Relaxed structures from a DFT study of these cases:
- atomic O on the Al-terminated γ-TiAl(110) surface; indices of the four-atom cell, 1.5 O atoms/nm²
- subsurface interstitial O under the Al-terminated γ-TiAl(110) surface; indices of the four-atom cell, 1.5 O atoms/nm²
- inward diffusion of O at the Al-terminated γ-TiAl(110) surface; indices of the four-atom cell, 1.5 O atoms/nm²
- outward diffusion of O at the Al-terminated γ-TiAl(110) surface; indices of the four-atom cell, 1.5 O atoms/nm²
- the transition state for diffusion of O into the Al-terminated γ-TiAl(110) surface; indices of the four-atom cell, 1.5 O atoms/nm²

They can include metastable forms, forms that only their symmetry keeps from distorting, and reference structures, such as a clean host or a free molecule. Many lattices were held, and may come from another functional. Learned potentials proposed many of the starting structures, and made any amorphous part.

A slab (30 Al, 1 O and 24 Ti atoms), relaxed in rev-vdW-DF2 with the first 18 atoms held:
55
Lattice="8.5959 0 0 -2.7507 7.9604 0 0 0 24.7" pbc="T T F"
Al 4.298 0 5.5
Al -0.459 1.327 5.5
Al 3.381 2.654 5.5
Al -1.375 3.98 5.5
Al 2.464 5.307 5.5
Al -2.292 6.634 5.5
Ti 1.92 0.663 6.904
Ti 5.759 1.99 6.904
Ti 1.003 3.317 6.904
Ti 4.842 4.644 6.904
Ti 0.086 5.97 6.904
Ti 3.925 7.297 6.904
Al 4.298 0 8.307
Al -0.459 1.327 8.307
Al 3.381 2.654 8.307
Al -1.375 3.98 8.307
Al 2.464 5.307 8.307
Al -2.292 6.634 8.307
Ti 1.926 0.667 9.721
Ti 5.754 1.987 9.726
Ti 1.005 3.318 9.722
Ti 4.845 4.647 9.733
Ti 0.088 5.971 9.738
Ti 3.918 7.295 9.73
Al 8.135 1.327 11.102
Al 3.385 2.662 11.11
Al -1.376 3.987 11.122
Al 2.459 5.307 11.125
Al -2.283 6.632 11.117
Al 1.543 7.954 11.123
Ti 1.928 0.668 12.476
Ti 5.753 1.989 12.495
Ti 0.994 3.318 12.481
Ti 4.852 4.652 12.517
Ti 3.917 7.294 12.491
Ti 0.095 5.975 12.562
Al -0.463 1.342 13.877
Al 3.37 2.648 13.914
Al -1.378 4.001 13.942
Al 2.455 5.313 13.949
Al -2.265 6.609 13.925
Al 1.542 7.958 13.951
Ti 4.035 7.332 15.24
Ti 1.86 0.64 15.278
Ti 5.77 1.989 15.328
Ti 0.967 3.314 15.277
Ti 4.794 4.634 15.341
Ti 0.164 5.999 15.627
Al -0.462 1.337 16.636
Al 3.283 2.608 16.645
Al 4.379 0.175 16.714
Al 7.185 3.963 16.657
Al 2.627 5.226 16.738
Al 6.26 6.62 16.662
O 1.369 6.422 17.219

A slab (30 Al, 1 O and 24 Ti atoms), relaxed in rev-vdW-DF2 with the first 18 atoms held:
55
Lattice="8.5959 0 0 -2.7507 7.9604 0 0 0 24.7" pbc="T T F"
Al 4.298 0 5.5
Al -0.459 1.327 5.5
Al 3.381 2.654 5.5
Al -1.375 3.98 5.5
Al 2.464 5.307 5.5
Al -2.292 6.634 5.5
Ti 1.92 0.663 6.904
Ti 5.759 1.99 6.904
Ti 1.003 3.317 6.904
Ti 4.842 4.644 6.904
Ti 0.086 5.97 6.904
Ti 3.925 7.297 6.904
Al 4.298 0 8.307
Al -0.459 1.327 8.307
Al 3.381 2.654 8.307
Al -1.375 3.98 8.307
Al 2.464 5.307 8.307
Al -2.292 6.634 8.307
Ti 1.917 0.659 9.719
Ti 5.769 1.988 9.729
Ti 0.996 3.315 9.722
Ti 4.85 4.649 9.73
Ti 0.085 5.969 9.736
Ti 3.925 7.298 9.735
Al -0.451 1.329 11.134
Al 3.396 2.66 11.089
Al 7.217 3.978 11.123
Al 2.462 5.304 11.119
Al -2.292 6.632 11.119
Al 1.541 7.954 11.117
Ti 1.922 0.639 12.492
Ti 5.718 1.967 12.498
Ti 0.997 3.338 12.497
Ti 4.825 4.645 12.508
Ti 0.074 5.963 12.525
Ti 3.909 7.286 12.509
Al 7.997 1.278 13.943
Al -1.369 3.962 13.947
Al 2.468 5.329 13.948
Al -2.29 6.648 13.947
Al 1.564 7.938 13.948
O 1.794 2.104 13.959
Al 3.564 2.719 13.951
Ti 1.914 0.649 15.426
Ti 5.73 1.967 15.375
Ti 0.985 3.319 15.427
Ti 4.837 4.656 15.373
Ti 0.064 5.955 15.392
Ti 3.909 7.278 15.371
Al 8.126 1.316 16.681
Al 3.435 2.673 16.748
Al 7.196 3.969 16.684
Al 2.461 5.296 16.689
Al 6.29 6.626 16.689
Al 1.537 7.951 16.692

A slab (30 Al, 1 O and 24 Ti atoms), relaxed in rev-vdW-DF2 with the first 18 atoms held:
55
Lattice="8.5959 0 0 -2.7507 7.9604 0 0 0 24.7" pbc="T T F"
Al 4.298 0 5.5
Al -0.459 1.327 5.5
Al 3.381 2.654 5.5
Al -1.375 3.98 5.5
Al 2.464 5.307 5.5
Al -2.292 6.634 5.5
Ti 1.92 0.663 6.904
Ti 5.759 1.99 6.904
Ti 1.003 3.317 6.904
Ti 4.842 4.644 6.904
Ti 0.086 5.97 6.904
Ti 3.925 7.297 6.904
Al 4.298 0 8.307
Al -0.459 1.327 8.307
Al 3.381 2.654 8.307
Al -1.375 3.98 8.307
Al 2.464 5.307 8.307
Al -2.292 6.634 8.307
Ti 1.921 0.665 9.728
Ti 5.756 1.982 9.722
Ti 1.009 3.316 9.728
Ti 4.85 4.645 9.726
Ti 0.087 5.97 9.739
Ti 3.926 7.301 9.717
Al 4.289 0.004 11.102
Al 8.133 1.324 11.137
Al 3.372 2.645 11.112
Al -1.369 3.966 11.134
Al 2.463 5.298 11.103
Al 6.3 6.641 11.134
Ti 1.939 0.656 12.521
Ti 5.718 1.948 12.505
Ti 1.029 3.333 12.527
Ti 4.757 4.606 12.535
Ti 0.185 6 12.503
Ti 3.853 7.294 12.504
Al -2.329 6.831 13.948
Al 4.296 0.004 13.973
Al 8.104 1.312 13.962
Al 3.393 2.645 13.984
Al -1.275 3.8 13.951
O 6.012 5.044 14.015
Al 2.487 5.306 13.985
Ti 1.92 0.649 15.374
Ti 1.005 3.322 15.382
Ti 0.176 5.99 15.382
Ti 5.723 1.947 15.483
Ti 4.797 4.616 15.513
Ti 3.866 7.298 15.482
Al -0.441 1.325 16.722
Al 3.327 2.617 16.743
Al -1.314 3.968 16.732
Al -2.253 6.667 16.733
Al 1.489 7.946 16.748
Al 2.409 5.277 16.756

A slab (30 Al, 1 O and 24 Ti atoms), relaxed in rev-vdW-DF2 with the first 18 atoms held:
55
Lattice="8.5959 0 0 -2.7507 7.9604 0 0 0 24.7" pbc="T T F"
Al 4.298 0 5.5
Al -0.459 1.327 5.5
Al 3.381 2.654 5.5
Al -1.375 3.98 5.5
Al 2.464 5.307 5.5
Al -2.292 6.634 5.5
Ti 1.92 0.663 6.904
Ti 5.759 1.99 6.904
Ti 1.003 3.317 6.904
Ti 4.842 4.644 6.904
Ti 0.086 5.97 6.904
Ti 3.925 7.297 6.904
Al 4.298 0 8.307
Al -0.459 1.327 8.307
Al 3.381 2.654 8.307
Al -1.375 3.98 8.307
Al 2.464 5.307 8.307
Al -2.292 6.634 8.307
Ti 1.912 0.627 9.715
Ti 5.717 1.969 9.727
Ti 0.978 3.343 9.717
Ti 4.824 4.649 9.735
Ti 0.078 5.967 9.745
Ti 3.91 7.287 9.73
Al 7.995 1.283 11.139
O 1.826 2.118 11.147
Al 3.572 2.726 11.148
Al 7.222 3.963 11.14
Al 2.472 5.337 11.139
Al -2.295 6.646 11.14
Al 1.57 7.94 11.14
Ti 4.825 4.65 12.549
Ti 0.076 5.966 12.533
Ti 3.91 7.287 12.549
Ti 1.915 0.628 12.576
Ti 5.718 1.968 12.562
Ti 0.98 3.344 12.574
Al -0.451 1.329 13.957
Al 3.398 2.66 14.005
Al 7.212 3.979 13.969
Al 2.462 5.304 13.968
Al 6.303 6.63 13.972
Al 1.54 7.956 13.971
Ti 1.913 0.659 15.409
Ti 5.765 1.985 15.401
Ti 0.995 3.313 15.405
Ti 4.849 4.648 15.397
Ti 0.083 5.968 15.387
Ti 3.923 7.297 15.384
Al 8.129 1.319 16.708
Al 3.385 2.656 16.717
Al -1.374 3.982 16.707
Al 2.461 5.307 16.705
Al 6.303 6.631 16.707
Al 1.546 7.954 16.709

A slab (30 Al, 1 O and 24 Ti atoms), relaxed in rev-vdW-DF2 with the first 18 atoms held:
55
Lattice="8.5959 0 0 -2.7507 7.9604 0 0 0 24.7" pbc="T T F"
Al 4.298 0 5.5
Al -0.459 1.327 5.5
Al 3.381 2.654 5.5
Al -1.375 3.98 5.5
Al 2.464 5.307 5.5
Al -2.292 6.634 5.5
Ti 1.92 0.663 6.904
Ti 5.759 1.99 6.904
Ti 1.003 3.317 6.904
Ti 4.842 4.644 6.904
Ti 0.086 5.97 6.904
Ti 3.925 7.297 6.904
Al 4.298 0 8.307
Al -0.459 1.327 8.307
Al 3.381 2.654 8.307
Al -1.375 3.98 8.307
Al 2.464 5.307 8.307
Al -2.292 6.634 8.307
Ti 5.726 2.003 9.718
Ti 4.836 4.639 9.745
Ti 0.114 5.98 9.742
Ti 3.901 7.261 9.721
Ti 1.941 0.658 9.761
Ti 1.005 3.327 9.764
Al -0.437 1.327 10.947
Al 4.323 0.002 11.148
Al 3.381 2.664 11.146
Al -1.37 3.997 11.141
Al 2.473 5.298 11.148
Al -2.272 6.623 11.142
Ti 2.031 0.672 12.563
O 7.513 1.117 12.615
Ti 5.69 1.986 12.555
Ti 1.077 3.36 12.566
Ti 4.851 4.642 12.568
Ti 0.128 5.979 12.559
Ti 3.891 7.262 12.559
Al 4.338 0.003 14.016
Al 3.389 2.664 14.016
Al -1.368 3.995 14.019
Al 2.481 5.301 14.013
Al -2.271 6.62 14.017
Al -0.417 1.327 14.263
Ti 1.95 0.655 15.414
Ti 1.001 3.32 15.416
Ti 0.128 5.98 15.437
Ti 5.723 2 15.527
Ti 4.858 4.641 15.479
Ti 3.902 7.253 15.524
Al 3.357 2.655 16.775
Al -1.34 3.99 16.758
Al 2.452 5.275 16.779
Al -2.253 6.642 16.754
Al 1.525 7.951 16.794
Al -0.448 1.319 16.859

A slab (30 Al, 1 O and 24 Ti atoms), relaxed in rev-vdW-DF2 with the first 18 atoms held:
55
Lattice="8.5959 0 0 -2.7507 7.9604 0 0 0 24.7" pbc="T T F"
Al 4.298 0 5.5
Al -0.459 1.327 5.5
Al 3.381 2.654 5.5
Al -1.375 3.98 5.5
Al 2.464 5.307 5.5
Al -2.292 6.634 5.5
Ti 1.92 0.663 6.904
Ti 5.759 1.99 6.904
Ti 1.003 3.317 6.904
Ti 4.842 4.644 6.904
Ti 0.086 5.97 6.904
Ti 3.925 7.297 6.904
Al 4.298 0 8.307
Al -0.459 1.327 8.307
Al 3.381 2.654 8.307
Al -1.375 3.98 8.307
Al 2.464 5.307 8.307
Al -2.292 6.634 8.307
Ti 1.917 0.663 9.733
Ti 5.759 1.99 9.725
Ti 1.003 3.317 9.73
Ti 4.843 4.644 9.726
Ti 0.088 5.971 9.733
Ti 3.926 7.297 9.731
Al 4.302 0.001 11.117
Al 8.133 1.326 11.119
Al 3.383 2.655 11.114
Al 7.219 3.979 11.114
Al 2.469 5.308 11.119
Al 6.299 6.633 11.118
Ti 1.914 0.663 12.502
Ti 5.759 1.988 12.508
Ti 1.003 3.317 12.51
Ti 4.843 4.646 12.509
Ti 0.093 5.971 12.503
Ti 3.926 7.297 12.53
Al 8.118 1.327 13.932
Al 3.387 2.679 13.913
Al 7.215 3.955 13.913
Al 2.485 5.307 13.933
Al 6.291 6.642 13.916
Al 1.561 7.952 13.917
Ti 1.921 0.726 15.277
Ti 1.005 3.318 15.34
Ti 0.085 5.907 15.278
Ti 5.674 1.95 15.374
Ti 4.929 4.682 15.373
Ti 3.925 7.298 15.44
Al 8.12 1.355 16.64
Al 3.378 2.702 16.64
Al 7.225 3.928 16.642
Al 2.483 5.279 16.64
O -0.373 7.295 16.727
Al -2.23 6.66 16.771
Al 1.484 7.932 16.774
